Relaxed structures from a DFT study of an interstitial O2 molecule in amorphous In-Ga-Zn oxide (In:Ga:Zn = 2:3:1)

They can include metastable forms and reference structures, such as a clean host or a free molecule. Learned potentials proposed many of the starting structures, and made any amorphous part.

A periodic cell (Ga36In24O104Zn12, net moment 2 μB), relaxed in r2SCAN:
176
Lattice="12.9819 0 0 0 12.9819 0 0 0 12.9819" pbc="T T T"
In 10.624 0.181 0.019
O 10.476 10.755 0.02
O 8.546 12.751 -0.001
O 0.367 9.499 0.213
Ga 8.624 4.743 0.335
Ga 2.867 3.189 0.561
O 2.247 12.023 0.627
O 7.097 3.793 0.807
O 3.593 8.998 0.765
O 7.038 10.843 0.91
Ga 8.84 10.584 1.013
In 1.082 0.784 1.104
O 12.806 2.505 1.123
Ga 0.359 6.057 1.077
O 6.584 7.906 1.054
O 1.769 4.609 1.199
O 11.752 7.196 1.198
O 10.095 4.206 1.313
In 11.418 9.224 1.272
In 6.793 12.916 1.323
O 4.308 4.135 1.366
Ga 3.244 5.761 1.362
O 9.301 8.818 1.421
In 3.902 10.993 1.459
Zn 1.734 9.02 1.564
Ga 4.979 8.262 1.83
O 1.665 7.144 1.915
O 10.37 1.078 1.969
O 2.8 1.835 1.957
Ga 5.884 3.873 2.21
O 4.899 12.614 2.175
Ga 7.982 7.834 2.268
Ga 9.887 2.792 2.473
O 4.297 6.735 2.53
O 12.566 5.233 2.633
O 8.484 6.079 2.57
In 10.626 6.151 2.611
O 9.757 11.151 2.612
Ga 12.829 3.428 2.664
Ga 4.194 1.129 2.932
O 5.039 9.75 2.905
O 12.611 9.911 2.948
O 5.789 2.13 2.953
O 7.983 0.298 3.08
O 2.466 10.326 3.058
O 0.756 12.973 3.107
Ga 9.791 12.855 3.231
O 8.352 3.094 3.496
Ga 0.9 11.179 3.499
O 6.158 4.975 3.632
O 11.252 3.075 3.725
Zn 1.513 7.104 3.833
O 7.905 8.78 3.848
O 10.743 7.949 3.939
O 0.982 2.889 4.029
Ga 7.189 1.607 4.122
Ga 7.972 4.874 4.129
Zn 9.44 9.905 4.082
O 3.861 3.427 4.301
Ga 1.523 1.158 4.357
O 2.39 5.516 4.417
Ga 3.973 9.798 4.402
In 4.425 6.24 4.544
O 3.34 0.814 4.566
Ga 12.108 9.063 4.582
O 9.824 5.395 4.65
O 3.283 8.12 4.805
O 10.612 0.094 4.875
O 6.019 0.211 4.883
O 4.614 3.205 5.222
Ga 11.079 4.164 5.211
Ga 1.291 4.325 5.203
O 0.448 7.973 5.178
O 0.618 10.967 5.329
O 6.132 7.261 5.389
O 10.904 10.219 5.431
Zn 9.951 7.174 5.547
Ga 7.149 8.8 5.545
O 5.667 10.069 5.537
O 12.62 4.989 5.762
O 8.183 10.727 5.765
Ga 6.655 11.718 5.752
Zn 12.058 12.077 5.779
O 7.82 1.863 5.906
O 0.856 0.495 5.955
O 7.463 4.637 6.009
O 3.16 10.614 6.016
In 9.751 1.296 6.313
In 4.731 0.921 6.379
In 2.061 8.54 6.447
O 4.586 5.398 6.5
Ga 1.895 11.953 6.487
O 2.031 3.454 6.614
Ga 6.358 5.957 6.645
O 8.542 8.042 6.617
O 10.466 3.209 6.652
Ga 7.271 3.144 7.176
In 9.764 10.741 7.162
O 10.872 7.168 7.299
O 3.048 0.366 7.436
O 1.779 6.452 7.4
O 5.812 12.205 7.367
In 4.73 10.233 7.524
O 5.573 2.419 7.581
In 12.68 6.287 7.587
In 1.38 1.835 7.726
O 9.452 12.782 7.679
In 3.128 4.866 7.829
O 12.274 1.516 7.864
O 11.743 11.431 7.858
O 3.671 8.46 8.027
O 0.73 8.874 8.041
Ga 11.428 3.139 8.269
Ga 9.379 7.692 8.279
O 6.388 9.218 8.32
O 1.467 11.608 8.269
O 6.655 6.347 8.35
O 8.099 3.581 8.709
Ga 0.117 10.453 8.712
O 12.388 4.562 8.764
O 9.491 9.535 8.902
In 11.062 0.17 9.017
O 2.895 3.261 9.108
In 2.144 7.606 9.246
O 4.114 11.234 9.248
Zn 4.734 2.559 9.347
In 5.354 7.639 9.336
Zn 5.704 12.525 9.332
Ga 2.726 12.698 9.302
O 10.356 2.148 9.367
Zn 7.56 9.851 9.617
O 1.53 1.141 9.707
O 3.705 6.127 9.673
O 9.106 6.641 9.76
O 0.233 6.823 9.755
In 7.453 5.156 9.874
O 4.373 0.758 10.112
O 7.044 11.64 10.395
O 5.647 3.87 10.536
O 12.551 10.29 10.507
O 10.044 12.206 10.639
Ga 9.296 2.623 10.733
Ga 12.832 5.207 10.69
O 7.803 1.479 10.765
Ga 2.012 2.69 10.763
O 2.251 8.9 10.95
Ga 3.67 10.383 10.851
O 6.157 6.45 11.03
O 4.986 9.019 10.982
In 10.242 10.031 10.978
O 2.378 11.793 10.962
Ga 8.289 12.753 11.133
O 0.411 3.52 11.168
Ga 4.395 5.2 11.235
O 11.131 5.021 11.424
Ga 10.113 6.541 11.367
O 8.37 4.017 11.521
In 0.113 8.194 11.485
O 10.996 8.157 11.457
O 8.053 9.327 11.451
O 3.289 3.766 11.76
In 6.555 2.708 12.018
O 10.422 2.05 12.11
Zn 3.653 8.016 12.077
Zn 6.406 10.381 12.067
In 0.754 11.287 12.126
In 3.818 0.24 12.181
O 0.569 6.294 12.234
Zn 7.267 7.587 12.188
O 4.64 11.267 12.32
O 2.264 1.638 12.415
Zn 11.924 3.186 12.451
O 3.885 6.29 12.672
O 8.807 6.445 12.677
O 5.639 1.118 12.932
O 12.618 12.821 12.861

A periodic cell (Ga36In24O104Zn12, net moment 2 μB), relaxed in HSE06:
176
Lattice="12.9819 0 0 0 12.9819 0 0 0 12.9819" pbc="T T T"
In 10.636 0.188 0.037
O 10.479 10.738 0.017
O 0.362 9.504 0.204
Ga 8.633 4.727 0.306
Ga 2.87 3.2 0.565
O 2.242 12.017 0.622
O 7.098 3.793 0.786
O 3.609 9.01 0.768
O 7.049 10.852 0.887
Ga 8.845 10.584 1.008
In 1.103 0.779 1.098
O 12.834 2.495 1.127
Ga 0.361 6.074 1.085
O 6.585 7.91 1.076
O 1.782 4.628 1.192
O 11.752 7.214 1.227
O 10.075 4.206 1.316
In 11.422 9.23 1.274
In 6.793 12.903 1.305
O 4.312 4.14 1.372
Ga 3.26 5.765 1.357
O 9.307 8.828 1.443
Zn 1.743 9.024 1.544
In 3.889 11.003 1.461
Ga 4.981 8.274 1.844
O 1.659 7.157 1.921
O 10.36 1.09 1.967
O 2.805 1.839 1.95
Ga 5.894 3.877 2.199
O 4.898 12.621 2.153
Ga 7.988 7.841 2.281
Ga 9.881 2.803 2.477
O 4.284 6.751 2.54
O 12.549 5.221 2.604
O 8.504 6.101 2.603
In 10.628 6.157 2.618
O 9.731 11.165 2.613
Ga 12.831 3.422 2.664
Ga 4.196 1.13 2.919
O 5.014 9.765 2.913
O 5.778 2.143 2.963
O 12.577 9.941 2.953
O 2.449 10.326 3.05
O 7.97 0.314 3.05
O 0.783 12.979 3.101
Ga 9.774 12.867 3.22
O 8.345 3.096 3.49
Ga 0.892 11.185 3.493
O 6.164 4.985 3.611
O 11.255 3.075 3.715
Zn 1.528 7.116 3.841
O 7.896 8.787 3.857
O 0.985 2.896 4.032
O 10.743 7.937 3.96
Ga 7.179 1.604 4.11
Ga 7.969 4.873 4.127
Zn 9.428 9.914 4.083
O 3.873 3.451 4.324
Ga 1.534 1.165 4.353
O 2.383 5.525 4.441
Ga 3.958 9.8 4.413
In 4.415 6.253 4.549
O 3.354 0.833 4.558
Ga 12.095 9.068 4.576
O 9.826 5.372 4.662
O 3.28 8.126 4.824
O 10.588 0.1 4.865
O 6.038 0.191 4.897
O 4.616 3.194 5.215
Ga 11.084 4.147 5.211
Ga 1.285 4.329 5.213
O 0.46 8.018 5.165
O 0.613 11.004 5.322
O 6.121 7.258 5.391
O 10.895 10.221 5.434
O 5.66 10.051 5.55
Zn 9.957 7.147 5.56
Ga 7.151 8.785 5.553
O 12.613 4.988 5.766
O 8.175 10.7 5.794
Ga 6.648 11.687 5.762
Zn 12.037 12.075 5.772
O 7.814 1.878 5.885
O 0.872 0.52 5.954
O 7.436 4.64 5.997
O 3.152 10.618 6.019
In 9.719 1.288 6.299
In 4.739 0.883 6.38
O 4.568 5.406 6.495
In 2.053 8.531 6.458
Ga 1.886 11.96 6.488
O 10.507 3.157 6.638
O 2.004 3.471 6.642
Ga 6.339 5.958 6.647
O 8.53 8 6.625
Ga 7.246 3.146 7.156
In 9.768 10.733 7.166
O 10.89 7.173 7.309
O 3.056 0.36 7.429
O 1.757 6.456 7.416
O 5.806 12.178 7.369
In 4.718 10.216 7.529
O 5.568 2.389 7.559
In 12.67 6.255 7.609
In 1.393 1.825 7.721
O 9.46 12.773 7.651
In 3.121 4.887 7.828
O 12.306 1.503 7.932
O 11.733 11.424 7.866
O 3.66 8.455 8.026
O 0.756 8.899 8.058
Ga 11.433 3.114 8.276
Ga 9.39 7.687 8.276
O 6.365 9.21 8.342
O 1.448 11.641 8.269
O 6.612 6.327 8.357
O 8.062 3.588 8.685
Ga 0.12 10.467 8.72
O 12.354 4.556 8.777
O 9.486 9.528 8.891
In 11.042 0.162 9.003
O 2.933 3.303 9.115
O 4.098 11.225 9.244
O 10.321 2.134 9.34
Zn 4.745 2.557 9.333
In 2.139 7.615 9.251
In 5.346 7.635 9.347
Zn 5.7 12.5 9.333
Ga 2.73 12.699 9.302
Zn 7.563 9.846 9.615
O 1.584 1.173 9.697
O 3.7 6.147 9.685
O 9.099 6.63 9.745
O 0.243 6.819 9.761
In 7.446 5.149 9.862
O 4.387 0.75 10.11
O 7.051 11.638 10.401
O 12.557 10.291 10.512
O 5.654 3.861 10.551
O 10.041 12.181 10.613
Ga 9.316 2.606 10.744
Ga 12.831 5.218 10.705
O 7.827 1.469 10.792
Ga 2.043 2.711 10.758
Ga 3.659 10.384 10.853
O 6.161 6.444 11.025
O 2.251 8.895 10.954
O 4.982 9.026 10.982
In 10.238 10.021 10.981
O 2.367 11.792 10.959
Ga 8.305 12.739 11.137
O 0.441 3.54 11.161
Ga 4.401 5.202 11.232
Ga 10.107 6.536 11.348
O 11.133 5.028 11.422
O 10.996 8.151 11.423
O 8.058 9.321 11.449
O 8.384 4.004 11.504
In 0.106 8.202 11.48
O 3.3 3.772 11.77
In 6.568 2.7 12.011
O 10.471 2.027 12.083
Zn 3.66 8.02 12.081
Zn 6.398 10.385 12.055
In 0.752 11.29 12.126
In 3.832 0.246 12.165
O 0.546 6.314 12.244
Zn 7.267 7.577 12.2
O 4.624 11.276 12.317
O 2.289 1.639 12.414
Zn 11.975 3.155 12.438
O 3.897 6.292 12.671
O 8.809 6.432 12.664
O 5.661 1.108 12.917
O 12.619 12.81 12.881
O 8.574 12.74 12.979

A periodic cell (Ga36In24O104Zn12, charge -1, net moment 1 μB), relaxed in r2SCAN:
176
Lattice="12.9819 0 0 0 12.9819 0 0 0 12.9819" pbc="T T T"
O 10.46 10.78 0.022
O 0.35 9.509 0.211
Ga 8.624 4.756 0.334
Ga 2.856 3.188 0.562
O 2.223 12.009 0.629
O 7.109 3.79 0.804
O 3.602 8.984 0.792
O 7.027 10.886 0.931
Ga 8.826 10.609 1.022
In 1.062 0.782 1.092
O 12.786 2.507 1.096
Ga 0.361 6.064 1.078
O 6.575 7.905 1.079
O 1.765 4.611 1.194
O 11.755 7.213 1.191
O 10.094 4.19 1.291
In 11.4 9.24 1.279
O 4.314 4.127 1.353
Ga 3.241 5.755 1.369
O 9.286 8.836 1.405
In 6.768 12.968 1.358
In 3.891 10.985 1.48
Zn 1.721 9.02 1.553
O 2.771 1.843 1.948
O 1.666 7.147 1.912
Ga 4.971 8.232 1.877
O 10.371 1.083 1.954
O 4.846 12.645 2.139
Ga 5.886 3.839 2.204
Ga 7.996 7.831 2.268
Ga 9.867 2.79 2.465
Ga 12.81 3.418 2.645
O 12.549 5.221 2.603
O 8.518 6.082 2.553
In 10.639 6.159 2.608
O 4.285 6.701 2.563
O 9.756 11.157 2.618
O 5.831 2.063 2.84
O 5.037 9.74 2.928
O 12.598 9.912 2.948
Ga 4.17 1.17 2.95
O 7.996 0.315 3.096
O 2.452 10.299 3.054
O 0.716 12.962 3.088
Ga 9.799 12.867 3.228
O 8.356 3.081 3.519
Ga 0.897 11.173 3.491
O 6.235 4.978 3.574
O 11.236 3.08 3.71
Zn 1.606 7.15 3.849
O 10.752 7.93 3.936
O 7.916 8.775 3.852
O 0.944 2.865 4.017
Ga 7.156 1.608 4.146
Zn 9.389 9.979 4.131
Ga 7.996 4.855 4.159
Ga 1.506 1.145 4.332
O 2.355 5.486 4.378
Ga 3.974 9.739 4.422
O 3.294 0.741 4.531
O 4.104 3.472 4.457
In 4.439 5.933 4.514
Ga 12.103 9.05 4.577
O 9.822 5.396 4.663
O 3.292 8.063 4.819
O 10.637 0.097 4.866
O 6.008 0.197 4.861
Ga 11.082 4.159 5.204
Ga 1.299 4.289 5.183
O 0.454 7.977 5.18
O 5.016 2.972 5.265
O 6.123 7.17 5.336
O 0.64 10.971 5.324
O 10.912 10.212 5.437
Zn 9.94 7.19 5.54
Ga 7.1 8.718 5.512
O 5.698 10.03 5.554
O 8.228 10.824 5.72
Ga 6.648 11.723 5.747
O 12.624 4.974 5.757
Zn 12.083 12.082 5.783
O 0.855 0.488 5.945
O 7.816 1.858 5.928
O 3.179 10.591 6.013
O 7.491 4.634 6.053
In 4.72 1.041 6.321
In 9.745 1.283 6.297
In 2.076 8.522 6.453
Ga 1.933 11.961 6.464
O 10.468 3.196 6.638
O 2.009 3.45 6.627
O 4.581 5.386 6.566
O 8.531 8.08 6.603
Ga 6.343 5.936 6.661
Ga 7.289 3.135 7.223
In 9.76 10.756 7.158
O 10.853 7.175 7.297
O 5.798 12.207 7.348
O 3.071 0.376 7.418
O 1.769 6.451 7.415
In 4.741 10.247 7.532
In 12.669 6.291 7.566
In 1.386 1.811 7.712
O 5.67 2.339 7.726
O 9.462 12.793 7.691
In 3.102 4.853 7.843
O 12.283 1.512 7.851
O 11.749 11.437 7.857
O 3.671 8.471 8.05
O 0.738 8.88 8.043
Ga 11.441 3.136 8.247
O 1.484 11.615 8.249
Ga 9.357 7.713 8.272
O 6.387 9.222 8.339
O 6.676 6.377 8.351
Ga 0.132 10.465 8.703
O 8.154 3.608 8.754
O 12.372 4.574 8.756
O 9.476 9.553 8.901
In 11.072 0.174 9.019
O 2.885 3.251 9.121
O 10.374 2.147 9.349
In 2.135 7.609 9.256
In 5.345 7.645 9.34
O 4.121 11.245 9.253
Zn 5.706 12.575 9.288
Ga 2.738 12.703 9.296
Zn 4.723 2.564 9.39
Zn 7.543 9.879 9.633
O 1.516 1.13 9.699
O 3.692 6.129 9.687
O 9.1 6.672 9.763
O 0.215 6.832 9.753
In 7.447 5.189 9.89
O 4.351 0.754 10.129
O 7.021 11.669 10.393
O 12.547 10.304 10.496
Ga 9.248 2.66 10.646
O 5.635 3.898 10.561
O 10.028 12.223 10.639
O 7.772 1.495 10.726
Ga 12.821 5.213 10.684
Ga 1.986 2.679 10.764
Ga 3.666 10.389 10.85
O 6.156 6.482 11.036
O 2.242 8.897 10.964
O 4.976 9.026 10.986
In 10.232 10.053 10.981
O 2.368 11.789 10.954
Ga 8.267 12.78 11.133
O 0.383 3.518 11.158
Ga 4.367 5.2 11.245
O 11.121 5.045 11.42
Ga 10.104 6.564 11.366
O 8.361 4.037 11.517
In 0.105 8.199 11.49
O 10.987 8.181 11.461
O 8.039 9.359 11.469
O 3.256 3.77 11.76
In 6.562 2.719 12.021
O 10.372 2.07 12.059
Zn 3.664 8.027 12.093
Zn 6.4 10.424 12.085
In 0.744 11.294 12.119
In 3.814 0.235 12.194
O 0.564 6.296 12.231
Zn 7.254 7.614 12.204
O 4.62 11.26 12.334
O 2.252 1.63 12.409
Zn 11.869 3.201 12.437
O 3.881 6.293 12.68
O 8.796 6.46 12.672
O 12.6 12.838 12.828
O 5.641 1.119 12.9
In 10.605 0.214 12.971
O 8.523 12.789 12.978

A periodic cell (Ga36In24O104Zn12, charge -1, net moment 1 μB), relaxed in HSE06:
176
Lattice="12.9819 0 0 0 12.9819 0 0 0 12.9819" pbc="T T T"
In 10.621 0.207 0.02
O 10.466 10.762 0.024
O 0.345 9.511 0.2
Ga 8.63 4.744 0.303
Ga 2.857 3.195 0.567
O 2.22 12 0.622
O 7.105 3.793 0.775
O 3.616 8.992 0.796
O 7.039 10.894 0.911
Ga 8.833 10.61 1.022
In 1.088 0.77 1.089
O 12.823 2.493 1.108
Ga 0.359 6.079 1.085
O 6.577 7.912 1.101
O 1.775 4.629 1.182
O 11.749 7.227 1.217
O 10.067 4.199 1.303
In 11.403 9.242 1.284
In 6.769 12.955 1.342
O 4.313 4.129 1.359
Ga 3.252 5.758 1.356
O 9.291 8.846 1.424
Zn 1.728 9.021 1.535
In 3.879 10.991 1.481
O 2.776 1.844 1.943
O 1.658 7.156 1.918
Ga 4.97 8.24 1.891
O 10.363 1.095 1.959
O 4.846 12.646 2.117
Ga 5.892 3.832 2.185
Ga 8.001 7.845 2.284
Ga 9.859 2.802 2.47
Ga 12.81 3.411 2.65
O 12.53 5.206 2.574
O 8.526 6.109 2.597
In 10.636 6.161 2.616
O 4.267 6.711 2.569
O 9.733 11.174 2.622
O 5.818 2.068 2.842
Ga 4.169 1.163 2.94
O 5.013 9.75 2.938
O 12.565 9.935 2.955
O 2.434 10.298 3.04
O 7.984 0.329 3.068
O 0.733 12.963 3.082
Ga 9.783 12.88 3.224
O 8.342 3.085 3.504
Ga 0.887 11.173 3.487
O 6.224 4.97 3.553
O 11.236 3.08 3.704
Zn 1.629 7.159 3.857
O 7.909 8.791 3.864
O 0.944 2.87 4.024
O 10.755 7.905 3.954
Ga 7.146 1.605 4.13
Ga 7.985 4.856 4.15
Zn 9.364 10.017 4.152
Ga 1.509 1.147 4.329
O 2.352 5.489 4.403
Ga 3.96 9.741 4.432
O 3.296 0.738 4.518
O 4.093 3.46 4.49
In 4.435 5.907 4.503
Ga 12.086 9.045 4.571
O 9.818 5.37 4.676
O 3.284 8.075 4.836
O 10.618 0.103 4.862
O 6.019 0.183 4.87
Ga 11.082 4.144 5.207
Ga 1.292 4.29 5.196
O 0.466 8.015 5.167
O 4.992 2.95 5.27
O 6.104 7.15 5.327
O 0.646 11.006 5.319
O 10.909 10.209 5.446
Zn 9.938 7.163 5.55
Ga 7.087 8.684 5.509
O 5.708 10.011 5.569
O 8.245 10.855 5.735
O 12.614 4.976 5.757
Ga 6.645 11.702 5.756
Zn 12.072 12.08 5.779
O 0.861 0.511 5.947
O 7.815 1.871 5.9
O 7.456 4.636 6.028
O 3.182 10.6 6.015
In 4.723 1.015 6.312
In 9.716 1.274 6.287
In 2.068 8.518 6.46
Ga 1.932 11.97 6.463
O 10.507 3.146 6.628
O 4.56 5.378 6.556
O 8.513 8.051 6.604
O 1.964 3.472 6.666
Ga 6.318 5.929 6.66
Ga 7.259 3.136 7.192
In 9.77 10.762 7.164
O 10.864 7.181 7.303
O 5.79 12.181 7.346
O 3.076 0.377 7.406
O 1.747 6.459 7.429
In 4.734 10.232 7.536
In 12.657 6.265 7.582
In 1.39 1.8 7.708
O 5.672 2.296 7.708
O 9.47 12.795 7.679
In 3.089 4.874 7.842
O 12.307 1.506 7.925
O 11.743 11.441 7.867
O 3.663 8.467 8.049
O 0.764 8.909 8.057
O 1.471 11.648 8.247
Ga 11.438 3.12 8.259
Ga 9.364 7.716 8.265
O 6.628 6.361 8.351
O 6.366 9.218 8.365
O 8.112 3.627 8.706
Ga 0.137 10.483 8.71
O 12.338 4.575 8.765
O 9.473 9.555 8.888
In 11.053 0.175 9.016
O 2.929 3.294 9.131
O 4.108 11.237 9.249
O 10.345 2.147 9.344
In 2.131 7.622 9.257
Zn 5.705 12.555 9.283
Ga 2.745 12.706 9.295
Zn 4.74 2.562 9.372
In 5.338 7.644 9.352
Zn 7.549 9.881 9.631
O 1.571 1.162 9.69
O 3.687 6.149 9.696
O 9.088 6.669 9.745
O 0.227 6.832 9.758
In 7.443 5.18 9.867
O 4.367 0.747 10.127
O 7.031 11.675 10.398
O 12.555 10.306 10.5
O 5.645 3.89 10.57
O 10.03 12.201 10.622
Ga 9.297 2.642 10.704
Ga 12.816 5.227 10.694
O 7.817 1.494 10.766
Ga 2.024 2.699 10.757
Ga 3.658 10.391 10.85
O 2.36 11.788 10.95
O 6.165 6.475 11.026
O 2.244 8.894 10.967
O 4.973 9.034 10.989
In 10.229 10.045 10.986
O 0.42 3.541 11.146
Ga 8.286 12.768 11.141
Ga 4.374 5.202 11.237
Ga 10.097 6.561 11.343
O 11.118 5.05 11.41
O 10.986 8.175 11.424
O 8.379 4.031 11.499
In 0.097 8.206 11.483
O 8.046 9.359 11.466
O 3.274 3.773 11.77
In 6.572 2.712 12.007
O 10.44 2.049 12.067
Zn 3.668 8.032 12.096
Zn 6.393 10.428 12.075
In 0.744 11.294 12.118
In 3.831 0.24 12.178
O 0.537 6.315 12.24
Zn 7.255 7.604 12.215
O 4.606 11.268 12.33
O 2.279 1.63 12.407
Zn 11.954 3.158 12.426
O 3.894 6.295 12.674
O 8.8 6.451 12.661
O 12.606 12.826 12.846
O 5.665 1.109 12.885
O 8.554 12.777 12.98

A periodic cell (Ga36In24O104Zn12, charge -2), relaxed in r2SCAN:
176
Lattice="12.9819 0 0 0 12.9819 0 0 0 12.9819" pbc="T T T"
O 0.345 9.386 0.182
Ga 8.632 4.763 0.296
Ga 2.815 3.111 0.652
O 3.645 9.022 0.741
O 7.067 3.885 0.768
O 7.022 10.829 0.846
Ga 8.829 10.528 0.857
O 12.73 2.572 1.048
Ga 0.347 6.036 1.044
In 0.902 0.799 1.067
O 11.747 7.188 1.08
O 6.567 7.931 1.069
O 1.759 11.753 1.088
O 10.11 4.178 1.214
O 1.74 4.549 1.211
In 11.415 9.223 1.299
In 6.81 12.901 1.269
O 4.256 4.076 1.448
Ga 3.224 5.733 1.387
O 9.285 8.78 1.364
Zn 1.757 8.939 1.464
In 3.787 11.046 1.577
O 10.328 1.094 1.822
O 1.705 7.065 1.862
Ga 4.979 8.34 1.891
O 4.878 12.739 1.987
O 2.678 1.762 2.08
Ga 5.893 3.898 2.214
Ga 7.967 7.831 2.264
Ga 9.91 2.8 2.416
O 8.507 6.074 2.526
O 4.351 6.731 2.483
O 9.675 11.127 2.502
Ga 12.846 3.464 2.615
O 12.533 5.26 2.589
In 10.647 6.243 2.587
O 12.555 10.139 2.81
O 5.856 2.167 2.922
O 7.966 0.332 3.006
Ga 4.259 1.163 2.997
O 4.988 9.838 2.951
O 2.356 9.995 3.035
O 0.385 0.209 3.09
Ga 1.068 11.358 3.065
Ga 9.749 12.841 3.058
O 8.403 3.115 3.482
O 2.791 12.532 3.573
O 11.262 3.092 3.67
O 6.203 4.968 3.653
Zn 1.636 7.205 3.813
O 10.871 8.062 3.804
O 7.907 8.785 3.832
Zn 9.55 9.787 3.943
O 0.963 2.955 3.992
Ga 1.817 1.297 4.114
Ga 7.217 1.623 4.109
Ga 8.036 4.89 4.131
O 2.438 5.508 4.327
In 4.465 6.2 4.507
Ga 3.849 9.891 4.466
O 9.88 5.475 4.619
Ga 12.343 9.437 4.559
O 10.577 0.169 4.679
O 3.607 1.761 4.652
O 3.345 8.073 4.8
O 3.369 11.914 4.756
O 6.055 0.228 4.871
Zn 12.427 12.772 4.89
O 0.535 11.104 5.035
Ga 11.126 4.217 5.141
O 0.492 8.094 5.1
Ga 1.356 4.34 5.166
O 6.148 7.271 5.391
O 10.834 10.131 5.386
Zn 10.135 7.351 5.468
Ga 7.168 8.832 5.551
O 5.587 10.061 5.579
O 1.086 0.585 5.729
O 12.667 5.025 5.719
Ga 6.581 11.695 5.768
O 7.869 1.888 5.889
O 8.093 10.67 5.852
O 7.55 4.651 6.029
In 9.81 1.3 6.222
In 4.697 1.006 6.311
O 2.973 10.266 6.348
Ga 1.919 11.862 6.282
O 4.635 5.26 6.41
In 2.093 8.36 6.477
O 10.528 3.216 6.564
O 2.002 3.498 6.643
Ga 6.367 5.941 6.609
O 8.57 7.961 6.555
In 9.839 10.756 7.079
Ga 7.328 3.153 7.174
O 10.942 7.201 7.269
O 3.079 0.339 7.434
O 1.81 6.394 7.398
O 5.723 12.204 7.358
O 5.606 2.481 7.535
In 1.442 1.759 7.612
In 12.701 6.24 7.586
In 4.696 10.161 7.588
O 9.514 12.792 7.564
O 12.33 1.445 7.71
In 3.201 4.822 7.804
O 3.763 8.312 8.149
O 0.792 8.813 8.113
O 1.341 11.689 8.149
Ga 11.518 3.072 8.157
Ga 9.409 7.696 8.209
O 11.6 11.222 8.194
O 6.556 6.257 8.342
O 6.398 9.208 8.363
O 12.416 4.501 8.732
Ga 0.159 10.402 8.727
O 8.136 3.561 8.767
In 11.101 0.12 8.941
O 9.443 9.513 8.852
O 2.932 3.256 9.141
O 10.4 2.096 9.223
Zn 4.766 2.558 9.303
In 2.175 7.546 9.299
O 4.01 11.2 9.3
Zn 5.645 12.496 9.274
Ga 2.631 12.617 9.256
In 5.389 7.633 9.395
Zn 7.591 9.856 9.634
O 1.521 1.121 9.66
O 3.686 6.035 9.709
O 9.13 6.597 9.664
O 0.264 6.739 9.739
In 7.442 5.208 9.887
O 4.392 0.775 10.07
O 6.948 11.629 10.403
Ga 9.202 2.646 10.461
O 5.619 3.913 10.542
O 7.741 1.468 10.627
O 12.626 10.202 10.554
O 9.993 12.224 10.593
Ga 12.861 5.132 10.665
Ga 1.981 2.607 10.753
In 10.313 10.04 10.867
Ga 3.578 10.379 10.938
O 6.256 6.575 11.034
O 2.306 8.832 11.007
O 2.294 11.803 11.047
O 5.014 9.11 11.05
Ga 8.231 12.754 11.057
O 0.393 3.443 11.169
Ga 4.239 5.064 11.23
Ga 10.119 6.52 11.278
O 10.998 8.12 11.3
O 11.139 5 11.365
O 8.366 4.013 11.469
In 0.101 8.127 11.47
O 8.113 9.4 11.484
O 3.26 3.598 11.82
O 10.312 2.077 11.92
In 6.621 2.758 11.976
In 3.962 0.337 12.091
Zn 3.793 7.964 12.113
Zn 6.311 10.388 12.056
O 0.591 6.219 12.203
Zn 7.346 7.678 12.214
In 0.657 11.232 12.192
Zn 11.752 3.244 12.419
O 4.491 11.333 12.422
O 2.273 1.494 12.494
O 3.851 6.194 12.647
O 8.838 6.445 12.611
O 12.561 12.902 12.657
In 10.565 0.224 12.822
O 5.737 1.169 12.861
O 10.502 10.72 12.921
O 8.512 12.741 12.899
